Relaxed structures: Fd-3m CoAl2O4(100) on Fm-3m MgO(100)

1 cell of CoAl2O4(100) on 4 of MgO(100), with [01-1] along [011]; the film is strained by +3.7% and +3.7% in the plane and −3.5% along its normal. The learned potential PET-MAD placed the film on the substrate, for up to three pairs of terminations. DFT then relaxed up to 6 Å on each side of the interface, with the rest of the substrate held and the rest of the film rigid, and the same atoms of each slab alone.

The interface (18 Al, 9 Co, 36 Mg and 72 O atoms), relaxed in r2SCAN+rVV10:
135
Lattice="5.9181 0 0 0 5.9181 0 0 0 50.4" pbc="T T F"
Mg 2.956 0 6.824
Mg 5.915 0 6.824
O 1.477 1.479 6.808
O 4.436 1.479 6.808
Mg 2.956 2.959 6.824
Mg 5.915 2.959 6.824
O 1.477 4.438 6.808
O 4.436 4.438 6.808
O 2.956 -0.001 8.931
O 5.915 -0.001 8.931
Mg 1.477 1.479 8.912
Mg 4.436 1.479 8.912
O 2.956 2.958 8.931
O 5.915 2.958 8.931
Mg 1.477 4.438 8.912
Mg 4.436 4.438 8.912
Mg 2.957 0 11.007
Mg 5.916 0 11.007
O 1.478 1.479 11.024
O 4.437 1.479 11.024
Mg 2.957 2.959 11.007
Mg 5.916 2.959 11.007
O 1.478 4.438 11.024
O 4.437 4.438 11.024
O 0 0 13.107
O 2.959 0 13.107
Mg 1.48 1.48 13.107
Mg 4.439 1.48 13.107
O 0 2.959 13.107
O 2.959 2.959 13.107
Mg 1.48 4.439 13.107
Mg 4.439 4.439 13.107
Mg 0 0 15.2
Mg 2.959 0 15.2
O 1.48 1.48 15.2
O 4.439 1.48 15.2
Mg 0 2.959 15.2
Mg 2.959 2.959 15.2
O 1.48 4.439 15.2
O 4.439 4.439 15.2
O 0 0 17.292
O 2.959 0 17.292
Mg 1.48 1.48 17.292
Mg 4.439 1.48 17.292
O 0 2.959 17.292
O 2.959 2.959 17.292
Mg 1.48 4.439 17.292
Mg 4.439 4.439 17.292
Mg 0.004 0.001 19.389
Mg 2.958 0.001 19.389
O 1.481 1.478 19.404
O 4.44 1.476 19.392
Mg 0.002 2.958 19.391
Mg 2.96 2.958 19.39
O 1.481 4.44 19.391
O 4.44 4.442 19.372
Mg 4.441 4.451 21.412
Mg 1.482 1.471 21.494
Mg 4.441 1.459 21.514
O 2.985 2.981 21.483
O 5.896 2.981 21.483
Mg 1.482 4.45 21.516
O 2.976 5.897 21.511
O 5.905 5.897 21.511
O 1.482 1.531 23.549
O 4.441 1.476 23.54
Mg 0.027 2.925 23.554
Mg 2.938 2.925 23.554
O 1.482 4.41 23.554
Mg 0.088 0.076 23.728
Mg 2.877 0.076 23.728
O 4.442 4.277 24.061
Al 4.442 4.954 25.737
O 3.018 5.873 25.738
O 5.866 5.874 25.738
Co 1.483 5.757 26.75
O 4.441 3.991 27.343
O 1.481 3.99 27.75
O 1.484 1.563 27.803
O 4.441 1.64 27.826
Al 2.994 2.747 27.838
Al 5.889 2.745 27.838
Co 4.442 5.779 28.526
Al 1.48 4.296 29.642
Al 1.486 1.306 29.661
O 0.215 2.834 29.651
O 2.751 2.837 29.651
O 2.774 5.75 29.696
O 0.192 5.756 29.697
Co 4.442 2.8 30.653
O 1.505 1.125 31.514
O 1.462 4.473 31.515
Al 0.004 5.759 31.591
Al 2.962 5.759 31.591
O 4.465 1.126 31.667
O 4.421 4.474 31.667
Co 1.483 2.798 32.564
Al 4.441 1.319 33.538
Al 4.443 4.278 33.537
O 5.726 5.737 33.461
O 3.156 5.78 33.461
O 3.156 2.821 33.614
O 5.726 2.776 33.613
Co 1.482 5.758 34.511
O 4.421 1.514 35.408
O 4.464 4.084 35.407
Al 0.003 2.8 35.484
Al 2.963 2.8 35.484
O 1.462 1.515 35.56
O 1.506 4.085 35.56
Co 4.442 5.758 36.457
Al 1.483 1.319 37.43
O 0.197 2.821 37.354
O 2.767 2.778 37.354
Al 1.482 4.278 37.431
O 2.767 5.735 37.506
O 0.197 5.781 37.507
Co 4.44 2.79 38.365
O 1.486 1.129 39.316
O 1.479 4.472 39.312
O 4.468 1.112 39.389
O 4.433 4.474 39.38
Al 0.008 5.75 39.383
Al 2.948 5.766 39.386
Co 1.597 2.812 40.343
Al 4.447 1.318 41.223
Al 4.391 4.248 41.203
O 5.654 5.724 41.248
O 3.297 2.754 41.309
O 3.184 5.767 41.281
O 5.719 2.838 41.527
Co 1.43 5.73 42.608
Al 0.86 2.74 43.032
O 1.724 4.101 43.366
O 0.726 1.192 43.591

The strained slab of Fd-3m CoAl2O4(100) alone (18 Al, 9 Co and 36 O atoms), relaxed in r2SCAN+rVV10:
63
Lattice="5.9181 0 0 0 5.9181 0 0 0 32" pbc="T T F"
O 2.811 4.975 6.969
O 5.769 0.041 7.159
Al 4.383 5.109 7.464
Co 1.461 5.709 8.017
O 4.488 4.064 8.989
O 1.48 1.539 9.232
O 4.395 1.658 9.209
Al 5.889 2.749 9.313
Al 2.96 2.809 9.282
O 1.455 4.014 9.262
Co 4.448 5.851 10.115
Al 1.494 1.303 11.126
O 0.207 2.792 11.129
O 2.746 2.824 11.115
Al 1.47 4.287 11.128
O 0.199 5.76 11.197
O 2.772 5.755 11.193
Co 4.431 2.796 12.136
O 1.505 1.122 13.003
O 1.462 4.47 13.005
Al 0.004 5.755 13.08
Al 2.962 5.755 13.08
O 4.465 1.122 13.157
O 4.421 4.471 13.156
Co 1.483 2.795 14.054
Al 4.441 1.315 15.027
Al 4.443 4.275 15.027
O 5.726 5.734 14.951
O 3.156 5.777 14.95
O 3.156 2.818 15.103
O 5.726 2.773 15.103
Co 1.482 5.755 16
O 4.421 1.51 16.898
O 4.464 4.081 16.896
O 1.462 1.511 17.049
Al 0.003 2.796 16.973
Al 2.963 2.796 16.973
O 1.506 4.081 17.05
Co 4.442 5.754 17.947
O 0.197 2.818 18.843
O 2.767 2.775 18.844
Al 1.484 1.316 18.92
Al 1.482 4.274 18.92
O 2.767 5.732 18.996
O 0.197 5.777 18.996
Co 4.441 2.787 19.855
O 1.487 1.126 20.805
O 1.479 4.468 20.801
O 4.468 1.109 20.878
O 4.434 4.471 20.869
Al 0.008 5.747 20.873
Al 2.948 5.763 20.875
Co 1.598 2.809 21.832
Al 4.447 1.315 22.712
Al 4.391 4.245 22.692
O 5.654 5.721 22.738
O 3.298 2.751 22.799
O 3.185 5.764 22.77
O 5.719 2.834 23.017
Co 1.43 5.727 24.098
Al 0.86 2.736 24.522
O 1.724 4.097 24.855
O 0.727 1.189 25.081

The interface (18 Al, 9 Co, 36 Mg and 72 O atoms), relaxed in r2SCAN+rVV10:
135
Lattice="5.9181 0 0 0 5.9181 0 0 0 50.4" pbc="T T F"
Mg 2.956 0 6.802
Mg 5.915 0 6.802
O 1.477 1.479 6.786
O 4.436 1.479 6.786
Mg 2.956 2.959 6.802
Mg 5.915 2.959 6.802
O 1.477 4.438 6.786
O 4.436 4.438 6.786
O 2.956 -0.001 8.909
O 5.915 -0.001 8.909
Mg 1.477 1.479 8.89
Mg 4.436 1.479 8.89
O 2.956 2.958 8.909
O 5.915 2.958 8.909
Mg 1.477 4.438 8.89
Mg 4.436 4.438 8.89
Mg 2.957 0 10.985
Mg 5.916 0 10.985
O 1.478 1.479 11.002
O 4.437 1.479 11.002
Mg 2.957 2.959 10.985
Mg 5.916 2.959 10.985
O 1.478 4.438 11.002
O 4.437 4.438 11.002
O 0 0 13.085
O 2.959 0 13.085
Mg 1.48 1.48 13.085
Mg 4.439 1.48 13.085
O 0 2.959 13.085
O 2.959 2.959 13.085
Mg 1.48 4.439 13.085
Mg 4.439 4.439 13.085
Mg 0 0 15.177
Mg 2.959 0 15.177
O 1.48 1.48 15.177
O 4.439 1.48 15.177
Mg 0 2.959 15.177
Mg 2.959 2.959 15.177
O 1.48 4.439 15.177
O 4.439 4.439 15.177
O 0 0 17.269
O 2.959 0 17.269
Mg 1.48 1.48 17.269
Mg 4.439 1.48 17.269
O 0 2.959 17.269
O 2.959 2.959 17.269
Mg 1.48 4.439 17.269
Mg 4.439 4.439 17.269
O 1.48 1.48 19.358
O 4.437 1.48 19.367
Mg 0 2.959 19.362
Mg 2.958 2.959 19.377
O 1.48 4.437 19.367
O 4.437 4.437 19.376
Mg 0 5.918 19.373
Mg 2.958 5.917 19.362
Mg 1.473 1.473 21.431
O 0.012 0.011 21.462
O 2.944 0.011 21.463
Mg 4.443 1.472 21.484
O 0.013 2.945 21.462
O 2.943 2.946 21.483
Mg 1.471 4.444 21.486
Mg 4.445 4.445 21.468
O 4.44 1.474 23.529
Mg 5.872 3.001 23.483
O 1.471 4.441 23.543
Mg 3 5.871 23.486
O 4.439 4.437 23.569
Mg 3 3.001 23.693
O 1.473 1.475 23.843
Mg 5.863 5.873 23.817
Al 1.499 1.502 25.699
O 2.771 2.699 25.686
O 0.21 0.323 25.816
Co 4.047 2.929 26.946
O 1.699 1.248 27.58
Al 0.146 5.856 27.573
O 1.642 4.719 27.75
O 4.492 1.245 27.802
O 4.525 4.634 27.753
Al 3.021 5.881 27.947
Co 1.664 2.993 28.59
O 5.866 5.914 29.534
Al 4.634 1.462 29.661
O 5.91 2.942 29.699
O 3.351 2.953 29.706
Al 4.645 4.427 29.664
O 3.347 5.9 29.715
Co 1.594 5.9 30.63
O 4.611 1.659 31.517
O 4.654 4.229 31.516
Al 0.193 2.945 31.593
Al 3.153 2.945 31.593
O 1.652 1.66 31.669
O 1.696 4.23 31.669
Co 4.632 5.903 32.566
Al 1.674 1.464 33.539
O 2.957 2.923 33.463
O 0.388 2.967 33.463
Al 1.672 4.423 33.54
O 0.387 0.008 33.616
O 2.957 5.881 33.615
Co 4.631 2.945 34.513
O 1.695 1.27 35.409
O 1.652 4.618 35.41
Al 0.194 5.904 35.485
Al 3.152 5.904 35.486
O 4.655 1.271 35.562
O 4.611 4.619 35.562
Co 1.673 2.944 36.459
O 3.347 0.008 37.356
Al 4.631 1.464 37.433
Al 4.633 4.423 37.432
O 5.916 5.882 37.356
O 5.916 2.922 37.508
O 3.346 2.967 37.509
Co 1.671 0.065 38.403
O 4.632 1.667 39.318
O 1.638 4.227 39.319
O 4.653 4.227 39.302
Al 0.184 2.929 39.374
Al 3.146 2.943 39.372
O 1.667 1.703 39.505
Co 4.786 5.912 40.344
Al 1.657 4.533 41.092
O 2.934 3.087 41.215
O 0.37 3.054 41.333
O 3.027 5.799 41.304
O 0.528 0.021 41.356
Al 1.662 1.542 41.498
Co 4.59 3.507 42.261
Al 3.295 0.079 43.07
O 2.279 1.421 43.199
O 4.193 4.698 43.619

The strained slab of Fd-3m CoAl2O4(100) alone (18 Al, 9 Co and 36 O atoms), relaxed in r2SCAN+rVV10:
63
Lattice="5.9181 0 0 0 5.9181 0 0 0 32" pbc="T T F"
O 2.85 2.491 6.93
O 0.235 0.524 7.31
Al 1.528 1.591 7.45
Co 4.038 2.893 8.263
Al 0.086 5.871 9.019
O 1.739 1.311 9.214
O 4.496 4.603 9.196
O 1.614 4.751 9.171
O 4.467 1.246 9.287
Al 3.021 5.874 9.43
Co 1.658 3.077 10.144
O 5.844 5.897 11.002
Al 4.615 1.455 11.141
Al 4.628 4.413 11.142
O 5.89 2.942 11.191
O 3.338 2.953 11.208
O 3.334 5.869 11.198
Co 1.572 5.892 12.108
O 4.593 1.65 13.006
O 4.636 4.221 13.005
Al 0.175 2.936 13.082
Al 3.135 2.936 13.082
O 1.634 1.651 13.158
O 1.677 4.221 13.158
Co 4.614 5.894 14.055
Al 1.655 1.456 15.028
O 2.938 2.914 14.952
O 0.369 2.958 14.952
Al 1.654 4.414 15.029
O 0.369 5.917 15.105
O 2.939 5.872 15.104
Co 4.612 2.936 16.002
O 1.677 1.262 16.898
O 1.634 4.609 16.899
Al 0.175 5.895 16.974
Al 3.134 5.895 16.974
O 4.636 1.262 17.051
O 4.593 4.61 17.051
Co 1.655 2.935 17.948
O 3.328 5.917 18.845
O 5.897 5.873 18.845
Al 4.613 1.455 18.922
Al 4.614 4.415 18.921
O 5.898 2.913 18.997
O 3.328 2.958 18.998
Co 1.652 0.056 19.892
O 4.613 1.658 20.807
O 1.619 4.218 20.808
O 4.634 4.219 20.791
Al 0.165 2.921 20.863
Al 3.127 2.934 20.861
O 1.648 1.695 20.993
Co 4.767 5.903 21.833
Al 1.638 4.524 22.581
O 2.915 3.078 22.704
O 0.509 0.012 22.845
O 0.351 3.045 22.822
O 3.009 5.79 22.793
Al 1.643 1.533 22.987
Co 4.572 3.498 23.75
Al 3.276 0.071 24.559
O 2.261 1.412 24.688
O 4.174 4.689 25.108
